Relaxed structures: P-3m1 Sm2O2S(01-11) on R-3m RbLaO2(10-14)

2 cells of Sm2O2S(01-11) on 2 of RbLaO2(10-14), with [2-1-10] along [1-210]; the film is strained by +3.5% and −4.4% in the plane and +0.8% along its normal. The learned potential PET-MAD placed the film on the substrate, for up to three pairs of terminations. DFT then relaxed up to 6 Å on each side of the interface, with the rest of the substrate held and the rest of the film rigid, and the same atoms of each slab alone.

The interface (14 La, 52 O, 14 Rb, 12 S and 24 Sm atoms), relaxed in r2SCAN+rVV10:
116
Lattice="3.7224 0 0 0 15.5688 0 0 0 48" pbc="T T F"
Rb 0.004 4.903 6.524
Rb 0.004 12.687 6.524
O 1.86 7.276 6.726
O 1.86 15.06 6.726
La 3.721 0.943 6.841
La 3.721 8.727 6.841
O 1.861 2.611 7.024
O 1.861 10.395 7.024
O 0.003 1.218 9.166
O 0.003 9.002 9.166
La 1.858 2.841 9.392
La 1.858 10.625 9.392
Rb 1.865 6.656 9.46
Rb 1.865 14.44 9.46
O 0 4.396 9.671
O 0 12.181 9.671
O 1.861 2.97 11.883
O 1.861 10.754 11.883
Rb 0 0.664 12.121
La 0 4.557 12.121
Rb 0 8.449 12.121
La 0 12.341 12.121
O 1.861 6.144 12.359
O 1.861 13.928 12.359
O 0 4.75 14.571
O 0 12.534 14.571
Rb 1.861 2.445 14.809
La 1.861 6.337 14.809
Rb 1.861 10.229 14.809
La 1.861 14.121 14.809
O 0 0.139 15.047
O 0 7.923 15.047
O 1.861 6.53 17.259
O 1.861 14.314 17.259
La 0 0.332 17.497
Rb 0 4.224 17.497
La 0 8.117 17.497
Rb 0 12.009 17.497
O 1.861 1.919 17.735
O 1.861 9.703 17.735
O 0.11 0.514 19.946
O 3.614 8.299 19.946
La 2.042 2.11 20.179
Rb 1.939 6.039 20.217
La 1.682 9.895 20.179
Rb 1.785 13.824 20.217
O 0.206 3.735 20.416
O 3.519 11.52 20.416
O 2.223 2.297 22.57
O 1.504 10.082 22.57
La 0.428 3.873 22.849
La 3.298 11.657 22.849
Rb 0.321 0.085 23.038
Rb 3.407 7.869 23.038
O 2.375 5.312 23.426
O 1.352 13.096 23.426
O 0.694 3.901 25.295
O 3.034 11.686 25.295
Sm 2.551 5.11 25.804
Sm 1.177 12.894 25.804
S 0.967 7.563 25.995
S 2.762 15.347 25.995
Sm 0.809 1.957 26.485
Sm 2.92 9.742 26.485
O 2.647 3.062 27.154
O 1.081 10.847 27.154
O 2.771 5.703 28.162
O 0.959 13.488 28.163
Sm 0.914 6.776 28.906
Sm 2.815 14.561 28.906
S 0.9 1.292 29.181
S 2.829 9.076 29.181
Sm 2.757 3.631 29.37
Sm 0.973 11.415 29.37
O 0.905 4.737 30.09
O 2.825 12.521 30.09
O 0.934 7.274 31.234
O 2.795 15.058 31.234
Sm 0.933 0.529 31.944
Sm 2.795 8.313 31.944
S 2.795 2.893 32.175
S 0.934 10.677 32.175
Sm 0.936 5.26 32.405
Sm 2.797 13.044 32.405
O 2.796 6.297 33.114
O 0.935 14.081 33.114
O 0.934 1.054 34.272
O 2.795 8.838 34.272
Sm 2.795 2.094 34.982
Sm 0.933 9.878 34.982
S 0.934 4.457 35.212
S 2.795 12.242 35.212
Sm 2.797 6.824 35.443
Sm 0.936 14.609 35.443
O 2.796 0.077 36.151
O 0.935 7.862 36.151
O 2.795 2.624 37.212
O 0.933 10.409 37.212
Sm 0.933 3.689 37.872
Sm 2.794 11.474 37.872
S 2.793 6.036 38.099
S 0.932 13.82 38.099
Sm 2.795 0.538 38.371
Sm 0.934 8.323 38.371
O 0.934 1.614 39.019
O 2.796 9.398 39.019
O 0.934 4.249 40.033
O 2.795 12.033 40.033
Sm 2.793 5.275 40.74
Sm 0.932 13.059 40.74
S 0.934 7.495 41.143
S 2.795 15.279 41.143
Sm 0.935 2.209 41.166
Sm 2.796 9.993 41.166
O 2.796 3.221 41.745
O 0.935 11.005 41.745

The strained slab of P-3m1 Sm2O2S(01-11) alone (24 O, 12 S and 24 Sm atoms), relaxed in r2SCAN+rVV10:
60
Lattice="3.7224 0 0 0 15.5688 0 0 0 30.24" pbc="T T F"
O 0.937 3.969 6.762
O 2.798 11.753 6.762
Sm 2.798 5.051 7.395
S 0.937 7.466 7.439
Sm 0.937 12.835 7.395
S 2.798 15.25 7.439
Sm 0.937 1.924 7.813
Sm 2.798 9.709 7.813
O 2.798 2.986 8.58
O 0.937 10.77 8.58
O 2.798 5.607 9.631
O 0.937 13.392 9.631
Sm 0.937 6.718 10.343
Sm 2.798 14.502 10.343
S 0.937 1.211 10.582
S 2.798 8.995 10.582
Sm 2.798 3.524 10.819
Sm 0.937 11.309 10.819
O 0.937 4.651 11.528
O 2.798 12.435 11.528
O 0.937 7.196 12.661
O 2.798 14.981 12.661
Sm 0.936 0.451 13.371
Sm 2.797 8.236 13.371
S 2.798 2.815 13.602
S 0.937 10.599 13.602
Sm 0.939 5.182 13.832
Sm 2.8 12.966 13.832
O 2.799 6.219 14.541
O 0.938 14.004 14.541
O 0.937 0.977 15.699
O 2.798 8.761 15.699
Sm 2.797 2.016 16.409
Sm 0.936 9.8 16.409
S 0.937 4.38 16.639
S 2.798 12.164 16.639
Sm 2.8 6.747 16.87
Sm 0.939 14.531 16.87
O 2.799 0 17.578
O 0.938 7.784 17.578
O 2.797 2.547 18.639
O 0.936 10.331 18.639
Sm 0.936 3.612 19.299
Sm 2.797 11.396 19.299
S 2.796 5.958 19.526
S 0.935 13.743 19.526
Sm 2.798 0.461 19.798
Sm 0.937 8.245 19.798
O 0.937 1.536 20.446
O 2.798 9.32 20.446
O 0.936 4.171 21.46
O 2.798 11.955 21.46
Sm 2.796 5.197 22.167
Sm 0.935 12.982 22.167
Sm 0.938 2.131 22.594
S 0.937 7.417 22.57
Sm 2.799 9.916 22.594
S 2.798 15.201 22.57
O 2.799 3.143 23.172
O 0.938 10.928 23.172
